Relaxed surfaces of K2W2O7 (P21/c)

Miller indices refer to the conventional cell with roughly a = 3.9 Å, b = 13.7 Å, c = 6.0 Å, beta = 90.4°. A slab's termination, or an adsorbate's site, needn't be the most stable one. Unless it was free, the lattice is the bulk crystal's, which may come from another functional.

A (010) slab (4 K, 14 O and 4 W atoms), relaxed in r2SCAN:
22
Lattice="3.8992 0 0 -0.0406 6.0026 0 0 0 27.5547" pbc="T T F"
O 3.841 4.968 7.817
K 1.907 0.926 8.221
O 3.874 2.475 9.183
W 3.684 4.3 9.425
O 1.882 4.351 9.606
O 3.896 0.004 10.375
O 1.975 1.656 11.114
W 0.17 1.696 11.278
O -0.016 3.523 11.463
K 1.96 4.972 12.623
O 0.019 1.142 12.942
O -0.001 4.143 14.613
K 1.98 1.97 14.932
O 0.004 0.521 16.092
W 0.15 4.697 16.276
O 1.955 4.657 16.441
O 3.876 3.005 17.18
O 1.902 1.35 17.949
W 3.705 1.298 18.13
O 3.854 5.477 18.372
K 1.887 3.927 19.334
O 3.861 1.967 19.738

A (120) slab (16 K, 56 O and 16 W atoms), relaxed in r2SCAN with the first 36 atoms held:
88
Lattice="6.0027 0 0 0.0528 15.7595 0 0 0 29.9414" pbc="T T F"
O 0.53 4.969 12.735
K 4.039 8.934 12.678
O 2.497 12.863 12.709
W 4.329 13.131 12.658
K 4.965 1.008 12.759
W 4.702 5.061 12.991
O 3.001 5.95 13.277
O 6.029 13.83 13.277
W 1.301 6.839 13.562
O 5.472 6.932 13.818
K 1.037 10.893 13.794
O 3.558 14.797 13.845
K 1.964 2.967 13.875
W 1.727 14.529 13.896
O 1.87 8.196 14.534
O 1.105 0.298 14.566
O 4.643 4.3 14.626
O 4.361 12.219 14.557
O 1.334 5.672 15.315
O 4.106 1.775 15.407
O 4.872 9.673 15.375
O 1.668 13.512 15.385
W 4.303 11.202 16.046
O 0.504 3.039 16.123
K 4.012 7.004 16.066
O 2.471 10.934 16.097
K 4.992 14.838 16.148
W 4.675 3.132 16.379
O 2.975 4.021 16.665
O 6.003 11.901 16.665
W 1.275 4.91 16.95
O 5.446 5.003 17.206
K 1.011 8.964 17.182
O 3.532 12.867 17.233
K 1.938 1.038 17.263
W 1.7 12.6 17.284
O 4.543 0.247 7.707
O 1.415 9.886 8.574
O 4.862 13.369 8.618
O 4.261 5.686 8.699
K 4.901 2.774 8.936
K 4.082 10.866 9.086
W 4.488 15.013 9.116
O 2.54 14.829 9.217
O 0.55 7.029 9.251
O 3.113 8.006 9.642
W 4.747 7.034 9.704
O 0.185 15.531 9.853
W 1.343 8.877 9.986
O 1.304 2.176 10.123
O 3.664 0.888 10.322
O 5.474 8.941 10.262
W 1.839 0.5 10.369
K 1.03 12.74 10.356
K 1.986 5.011 10.464
O 1.905 10.036 11.196
O 4.371 14.131 11.186
O 4.661 6.329 11.317
O 1.372 7.532 11.91
O 4.138 3.733 11.974
O 4.906 11.595 11.999
O 1.662 0.004 12.077
O 4.314 9.967 17.864
O 1.123 14.136 17.942
O 4.604 2.439 18.032
O 1.838 6.238 17.967
O 1.315 3.643 18.625
O 4.125 15.694 18.745
O 1.658 11.6 18.756
K 3.991 4.961 19.478
O 2.312 9.083 19.62
W 4.137 9.472 19.573
K 4.999 12.991 19.586
O 0.503 1.03 19.679
O 4.673 7.795 19.818
W 4.633 1.094 19.956
O 5.844 10.2 20.088
W 1.23 2.937 20.238
O 2.863 1.966 20.299
O 5.426 2.942 20.69
O 3.489 10.901 20.725
W 1.541 10.718 20.825
K 1.947 14.865 20.856
K 1.075 7.197 21.005
O 1.715 4.285 21.242
O 1.167 12.362 21.324
O 4.562 0.086 21.368
O 1.433 9.724 22.234

A (011) slab (8 K, 28 O and 8 W atoms), relaxed in r2SCAN with the first 16 atoms held:
44
Lattice="3.8992 0 0 -0.0406 14.9526 0 0 0 28.4272" pbc="T T F"
O 1.958 8.843 12.673
W 0.16 8.996 12.656
O 3.867 2.019 13.278
K 1.876 5.784 13.324
O 1.938 14.915 13.288
W 0.14 14.799 13.39
O -0.03 13.049 13.534
O 3.847 7.441 14.178
O 3.87 9.921 14.249
O 3.848 4.313 14.893
W 3.678 2.564 15.037
O 3.891 0.391 15.15
O 1.88 2.448 15.139
K 1.942 11.578 15.103
W 3.658 8.366 15.771
O 1.86 8.519 15.755
K 1.908 3.718 8.091
O 3.821 14.002 8.502
O 3.88 5.462 8.717
O 3.885 2.003 8.85
W 3.73 0.381 9.586
O 1.901 0.437 9.821
W 3.704 5.88 10.428
O 1.886 5.98 10.46
K 1.973 12.263 11.282
O -0.016 7.478 11.411
O 3.853 4.457 11.468
O 3.853 14.923 11.463
K 1.898 2.571 11.614
O 0.002 10.361 11.563
K 1.92 14.791 16.813
O 3.816 7.002 16.864
O 3.864 2.44 16.964
O 3.834 9.884 17.016
O -0.035 12.905 16.959
K 1.845 5.099 17.146
O 1.932 11.382 17.967
W 0.114 11.482 18
O 1.957 1.972 18.606
W 0.129 2.029 18.842
O 3.873 0.407 19.577
O 3.837 11.901 19.711
O -0.003 3.36 19.925
K 1.91 13.644 20.337

A (001) slab (16 K, 56 O and 16 W atoms), relaxed in r2SCAN with the first 38 atoms held:
88
Lattice="7.7985 0 0 0 13.6949 0 0 0 27.5651" pbc="T T F"
K 1.876 4.551 11.805
K 5.775 4.551 11.805
O 3.89 9.421 11.912
O 7.789 9.421 11.912
O 1.88 0.767 12.128
O 5.78 0.767 12.128
W 3.678 0.914 12.081
W 7.577 0.914 12.081
O 1.958 7.614 12.436
O 5.857 7.614 12.436
W 0.16 7.761 12.483
W 4.059 7.761 12.483
O 3.848 2.574 12.652
O 7.747 2.574 12.652
K 1.963 11.398 12.759
K 5.862 11.398 12.759
O 3.847 5.726 13.252
O 7.746 5.726 13.252
O 3.859 0 13.783
O 7.758 0 13.783
O 3.87 7.968 14.313
O 7.77 7.968 14.313
K 1.855 2.296 14.806
K 5.755 2.296 14.806
O 3.869 11.121 14.914
O 7.769 11.121 14.914
W 3.658 5.934 15.082
W 7.557 5.934 15.082
O 1.86 6.081 15.129
O 5.759 6.081 15.129
O 1.938 12.928 15.437
O 5.837 12.928 15.437
W 0.14 12.781 15.484
W 4.039 12.781 15.484
O 3.828 4.274 15.653
O 7.727 4.274 15.653
K 1.942 9.144 15.76
K 5.842 9.144 15.76
O 4.092 7.286 7.809
O 7.606 0.435 7.869
O 7.511 7.419 7.879
K 5.73 9.483 8.016
K 1.818 2.421 8.486
O 0.134 4.468 8.551
O 0.001 11.417 8.629
K 5.893 2.408 8.65
O 3.692 4.393 8.677
O 5.468 13.042 9.038
O 2.103 13.233 9.039
W 3.672 6.133 9.058
W 7.547 6.127 9.064
O 1.875 6.392 9.127
O 3.659 10.989 9.071
W 0.222 13.06 9.204
O 5.777 5.86 9.346
K 1.629 9.217 9.311
W 3.854 12.644 9.617
O 3.827 1.079 10.255
O 0.007 1.33 10.279
O 0.001 6.697 10.845
O 3.86 6.694 10.85
O 7.774 12.731 11.086
O 3.895 12.476 11.402
O 7.722 1.219 16.163
O 3.843 0.964 16.479
O 3.817 6.998 16.721
O 7.757 7.001 16.716
O 3.811 12.365 17.286
O 7.79 12.616 17.31
W 7.762 1.051 17.948
O 5.839 7.835 18.219
K 2.189 4.478 18.254
W 3.596 0.635 18.361
O 1.943 7.303 18.438
O 1.715 0.461 18.527
O 6.148 0.653 18.527
O 0.159 2.706 18.494
W 0.146 7.562 18.508
W 4.07 7.568 18.501
O 3.818 2.277 18.936
O 0.126 9.302 18.888
K 5.723 11.287 18.915
O 3.684 9.227 19.014
K 2 11.274 19.079
K 5.887 4.212 19.549
O 4.106 6.276 19.686
O 4.011 13.26 19.696
O 7.524 6.409 19.756

A (021) slab (24 K, 84 O and 24 W atoms), relaxed in r2SCAN with the first 50 atoms held:
132
Lattice="7.7985 0 0 -0.0812 18.2119 0 0 0 29.1013" pbc="T T F"
O 3.859 3.957 12.294
O 7.758 3.957 12.294
K 1.835 10.032 12.321
K 5.734 10.032 12.321
K 1.902 16.093 12.267
K 5.801 16.093 12.267
O 3.806 11.87 12.634
O 7.706 11.87 12.634
K 1.963 1.555 13.038
K 5.862 1.555 13.038
O 3.827 6.429 13.413
O 7.726 6.429 13.413
O 3.808 17.722 13.705
O 7.708 17.722 13.705
O 1.819 13.374 13.812
O 5.719 13.374 13.812
W 3.617 13.232 13.874
W 7.517 13.232 13.874
O 1.938 4.471 14.044
O 5.837 4.471 14.044
W 0.14 4.391 14.176
W 4.039 4.391 14.176
O 3.807 9.103 14.261
O 7.707 9.103 14.261
O 3.798 15.041 14.551
O 7.697 15.041 14.551
O 3.869 2.767 14.841
O 7.769 2.767 14.841
W 3.638 7.479 14.926
W 7.537 7.479 14.926
O 1.84 7.399 15.058
O 5.739 7.399 15.058
W 0.079 16.85 15.228
W 3.978 16.85 15.228
O 1.877 16.709 15.29
O 5.776 16.709 15.29
O 3.787 12.36 15.397
O 7.686 12.36 15.397
O 3.85 5.442 15.689
O 7.749 5.442 15.689
K 1.815 10.315 16.064
K 5.714 10.315 16.064
O 3.87 0 16.468
O 7.77 0 16.468
K 1.942 1.838 16.781
K 5.842 1.838 16.781
O 3.818 7.914 16.808
O 7.717 7.914 16.808
K 1.794 13.989 16.834
K 5.694 13.989 16.834
O 7.569 18.005 7.734
O 3.92 8.254 8.098
O 7.664 8.297 8.06
K 5.81 6.352 8.171
K 1.831 6.526 8.163
K 5.946 15.897 8.73
O 7.72 2.444 8.792
K 1.884 15.55 8.771
O 3.879 2.438 8.992
O 2.131 0.538 9.062
O 3.972 13.907 9.224
O 7.671 13.892 9.233
W 0.283 0.47 9.288
O 5.693 0.452 9.363
O 1.853 9.24 9.523
W 3.683 9.254 9.546
W 7.547 9.282 9.532
O 5.745 9.538 9.51
O 0.027 5.048 9.692
O 3.803 5.217 9.683
W 3.977 0.541 9.809
O 3.727 11.113 9.949
O 0.06 11.101 9.954
O 3.661 17.023 10.18
O 0.068 17.196 10.273
W 7.568 3.398 10.385
W 3.7 3.608 10.398
O 1.926 3.443 10.552
O 5.754 3.463 10.551
W 0.109 12.928 10.677
O 1.911 12.883 10.738
W 4.038 12.916 10.664
O 5.817 12.647 10.782
O 0.058 1.551 11.036
O 3.899 8.278 10.992
O 7.617 8.257 10.963
O 3.902 1.369 11.366
K 1.821 6.278 11.632
K 5.803 6.239 11.659
O 3.873 14.251 11.942
O 7.689 14.259 11.949
O 3.806 15.823 17.152
O 7.622 15.831 17.16
K 5.772 5.632 17.442
K 1.956 5.593 17.469
O 7.673 10.501 17.736
O 3.959 3.613 18.139
O 7.677 3.593 18.109
O 3.72 10.32 18.066
O 5.678 17.436 18.319
O 1.785 17.2 18.363
W 3.587 17.154 18.424
W 7.457 17.167 18.437
O 1.852 8.428 18.549
O 5.822 8.407 18.55
W 0.078 8.262 18.703
W 4.008 8.473 18.717
O 3.628 12.887 18.828
O 0.035 13.059 18.922
O 3.717 0.77 19.147
O 0.05 0.758 19.153
W 7.598 11.329 19.293
O -0.026 6.654 19.418
O 3.751 6.822 19.409
O 5.831 2.333 19.591
W 0.094 2.616 19.555
O 1.925 2.631 19.579
W 4.029 2.589 19.569
O 5.883 11.419 19.738
W 3.495 11.4 19.813
O 3.823 16.191 19.868
O 7.523 16.175 19.878
O 1.647 11.332 20.039
O 7.697 9.433 20.109
O 3.856 9.427 20.309
K 1.812 14.532 20.33
K 5.549 14.185 20.372
K 1.946 5.344 20.939
K 5.766 5.519 20.93
O 3.912 3.574 21.042
O 7.656 3.616 21.003
O 3.926 12.078 21.367
